Relaxed structures: P-3m1 Zr5Te6(10-11) on F-43m CdS(110)

1 cell of Zr5Te6(10-11) on 6 of CdS(110), with [1-210] along [001]; the film is strained by +0.0% and −0.4% in the plane and +0.3% along its normal. The learned potential PET-MAD placed the film on the substrate, for up to three pairs of terminations. DFT then relaxed up to 6 Å on each side of the interface, with the rest of the substrate held and the rest of the film rigid, and the same atoms of each slab alone.

The interface (66 Cd, 66 S, 36 Te and 30 Zr atoms), relaxed in r2SCAN+rVV10:
198
Lattice="0 11.7241 0 -12.4352 -5.862 0 0 0 48" pbc="T T F"
S -10.355 -4.272 7.032
S -10.355 1.59 7.032
S -6.21 1.59 7.032
S -2.065 1.59 7.032
S -6.21 7.452 7.032
S -2.065 7.452 7.032
Cd -12.429 -5.42 7.681
Cd -12.429 0.443 7.681
Cd -8.283 0.443 7.681
Cd -4.138 0.443 7.681
Cd -8.283 6.305 7.681
Cd -4.138 6.305 7.681
Cd -10.358 -2.898 9.129
Cd -6.213 -2.897 9.129
Cd -10.358 2.964 9.129
Cd -6.213 2.964 9.129
Cd -2.067 2.964 9.129
Cd -2.067 8.827 9.129
S -12.43 -1.444 9.298
S -8.285 -1.444 9.298
S -4.14 -1.444 9.298
S -12.43 4.418 9.298
S -8.285 4.418 9.298
S -4.14 4.418 9.298
S -10.359 -4.351 11.269
S -10.359 1.511 11.269
S -6.214 1.511 11.269
S -2.069 1.511 11.269
S -6.214 7.373 11.269
S -2.069 7.373 11.269
Cd -12.432 -5.814 11.364
Cd -12.432 0.048 11.364
Cd -8.287 0.048 11.364
Cd -4.142 0.048 11.364
Cd -8.287 5.91 11.364
Cd -4.142 5.91 11.364
Cd -10.363 -2.931 13.374
Cd -6.218 -2.931 13.374
S -8.29 -1.466 13.374
S -4.145 -1.466 13.374
Cd -10.363 2.931 13.374
Cd -6.218 2.931 13.374
Cd -2.072 2.931 13.374
S -8.29 4.396 13.374
S -4.145 4.396 13.374
S 0 4.396 13.374
Cd -2.072 8.793 13.374
S 0 10.258 13.374
S -10.363 -4.396 15.446
Cd -8.29 0 15.446
Cd -4.145 0 15.446
Cd 0 0 15.446
S -10.363 1.466 15.446
S -6.218 1.465 15.446
S -2.072 1.465 15.446
Cd -8.29 5.862 15.446
Cd -4.145 5.862 15.446
Cd 0 5.862 15.446
S -6.218 7.327 15.446
S -2.072 7.327 15.446
Cd -10.363 -2.931 17.519
Cd -6.218 -2.931 17.519
S -8.29 -1.466 17.519
S -4.145 -1.466 17.519
Cd -10.363 2.931 17.519
Cd -6.218 2.931 17.519
Cd -2.072 2.931 17.519
S -8.29 4.396 17.519
S -4.145 4.396 17.519
S 0 4.396 17.519
Cd -2.072 8.793 17.519
S 0 10.258 17.519
S -10.363 -4.396 19.591
Cd -8.29 0 19.591
Cd -4.145 0 19.591
Cd 0 0 19.591
S -10.363 1.466 19.591
S -6.218 1.465 19.591
S -2.072 1.465 19.591
Cd -8.29 5.862 19.591
Cd -4.145 5.862 19.591
Cd 0 5.862 19.591
S -6.218 7.327 19.591
S -2.072 7.327 19.591
Cd -10.363 -2.931 21.664
Cd -6.218 -2.931 21.664
S -8.29 -1.466 21.664
S -4.145 -1.466 21.664
Cd -10.363 2.931 21.664
Cd -6.218 2.931 21.664
Cd -2.072 2.931 21.664
S -8.29 4.396 21.664
S -4.145 4.396 21.664
S 0 4.396 21.664
Cd -2.072 8.793 21.664
S 0 10.258 21.664
Cd -4.082 5.936 23.614
S -10.259 -4.406 23.71
Cd -8.262 0.046 23.723
Cd -4.15 0.061 23.67
Cd -0.004 0.109 23.662
S -6.211 1.512 23.737
Cd -8.17 5.896 23.67
S -1.982 7.342 23.704
S -6.152 7.375 23.733
S -10.42 1.421 23.806
S -2.095 1.51 23.82
Cd -0.039 5.706 23.908
Cd -10.124 -2.72 25.531
S -4.076 -1.545 25.643
S -3.871 4.41 25.615
Cd -1.8 9.078 25.577
Cd -10.422 3.12 25.67
Cd -6.041 3.14 25.712
S -8.225 4.424 25.697
S -12.42 -1.896 25.848
S -8.13 -1.322 25.921
S -12.314 4.787 25.891
Cd -6.176 8.767 25.872
Cd -2.154 2.57 26.211
Cd -3.492 6.534 27.017
S -0.904 7.161 27.113
S -6.035 6.963 27.629
S -5.965 1.616 27.722
Cd -4.281 -0.33 27.848
Cd -8.25 5.645 27.904
Cd -8.16 0.246 28.041
Cd -12.301 -0.959 28.226
Cd -0.268 -0.099 28.461
S -2.563 1.351 28.585
Te -9.915 2.758 28.586
Zr -0.347 8.67 29.038
Te -2.947 4.708 29.121
S -10.219 6.711 29.089
Te -3.277 9.029 29.147
S -9.955 -1.095 29.308
Zr -4.65 2.622 29.906
Zr -4.805 6.713 29.978
Te -6.879 4.648 30.379
Te -6.923 -3.008 30.59
Te -0.221 2.896 30.672
Te -6.873 0.739 30.763
Zr -9.73 -3.295 30.927
Te -0.285 6.59 30.88
Zr -9.767 1.071 30.991
Zr -9.772 4.721 30.987
Te -0.415 10.618 31.308
Zr -2.287 1.267 31.647
Zr -2.308 8.377 31.818
Zr -2.263 4.684 31.968
Te -4.138 -1.074 32.376
Zr -7.4 6.595 32.53
Zr -7.444 2.867 32.59
Te -4.403 2.813 32.781
Te -4.37 6.627 32.809
Zr -7.019 -1.16 32.899
Te -9.931 -1.131 32.982
Te -10.229 2.882 33.235
Te -10.18 6.635 33.21
Zr -12.212 -2.87 33.483
Zr -12.186 0.621 33.613
Te -1.427 0.822 34.541
Te -1.414 8.666 34.66
Zr -4.314 0.485 34.757
Te -6.982 4.743 34.762
Te -1.645 4.72 34.772
Zr -4.306 8.987 34.78
Te -7.215 -3.047 34.95
Te -7.233 0.79 34.945
Zr -8.86 2.978 35.975
Zr -8.887 6.472 35.994
Te -10.888 -2.965 36.244
Te -10.811 0.696 36.206
Te -4.237 6.568 36.5
Te -4.311 2.845 36.623
Te -11.143 4.643 36.718
Zr -1.667 10.694 36.764
Zr -1.3 2.675 36.908
Zr -1.218 6.678 36.911
Te -4.53 -1.16 37.238
Zr -6.323 8.17 37.627
Zr -6.395 1.222 37.745
Zr -6.335 4.832 37.651
Zr -11.396 -4.775 38.311
Te -8.176 -1.292 38.26
Zr -11.149 -0.998 38.447
Zr -11.199 2.201 38.563
Te -8.402 3.061 38.846
Te -8.487 6.774 38.858
Te -1.548 8.673 39.049
Te -1.558 4.683 39.094
Te -1.67 0.819 39.154
Zr -3.691 6.658 39.194
Zr -3.886 2.898 39.364
Zr -8.303 0.63 40.175
Te -5.525 0.889 40.586
Te -5.42 4.966 40.615
Te -11.031 0.551 40.97

The strained slab of P-3m1 Zr5Te6(10-11) alone (36 Te and 30 Zr atoms), relaxed in r2SCAN+rVV10:
66
Lattice="0 11.7241 0 -12.4352 -5.862 0 0 0 25.6" pbc="T T F"
Te -10.015 3.143 6.612
Te -3.097 4.551 6.92
Te -3.046 8.583 6.998
Zr -0.281 8.871 7.412
Zr -4.714 6.507 8.175
Zr -4.888 2.955 8.345
Te -6.923 -3.082 8.441
Te -7.007 0.869 8.515
Te -7.077 4.822 8.487
Te -0.156 2.695 8.668
Te -0.224 6.41 8.701
Zr -9.847 1.438 9.001
Zr -9.933 4.603 9.154
Zr -9.65 -3.307 9.273
Te -0.5 10.736 9.383
Zr -2.256 8.229 9.848
Zr -2.313 4.684 9.912
Zr -2.323 1.34 9.952
Te -4.12 -1.084 10.345
Zr -7.462 2.813 10.651
Zr -7.407 6.786 10.661
Zr -7.049 -1.193 10.763
Te -9.949 -0.999 10.813
Te -4.361 6.626 10.928
Te -4.421 2.928 11.062
Te -10.262 2.901 11.397
Te -10.215 6.598 11.353
Zr -12.201 -2.818 11.499
Zr -12.248 0.637 11.561
Te -1.395 0.859 12.633
Te -1.413 8.69 12.666
Zr -4.304 0.506 12.781
Te -1.636 4.742 12.795
Te -6.973 4.765 12.785
Zr -4.296 9.008 12.803
Te -7.205 -3.025 12.973
Te -7.224 0.812 12.969
Zr -8.851 3 13.999
Zr -8.877 6.494 14.017
Te -10.801 0.718 14.23
Te -10.879 -2.944 14.268
Te -4.228 6.589 14.523
Te -4.301 2.867 14.646
Te -11.134 4.665 14.741
Zr -1.657 10.715 14.787
Zr -1.29 2.696 14.931
Zr -1.208 6.699 14.934
Te -4.521 -1.138 15.261
Zr -6.325 4.854 15.674
Zr -6.314 8.191 15.65
Zr -6.385 1.244 15.768
Zr -11.387 -4.754 16.334
Te -8.166 -1.27 16.284
Zr -11.14 -0.977 16.47
Zr -11.19 2.222 16.586
Te -8.392 3.083 16.869
Te -8.477 6.796 16.882
Te -1.548 4.705 17.117
Te -1.538 8.695 17.072
Te -1.66 0.841 17.177
Zr -3.682 6.679 17.217
Zr -3.876 2.92 17.387
Zr -8.293 0.652 18.198
Te -5.516 0.911 18.609
Te -5.41 4.987 18.639
Te -11.021 0.573 18.993
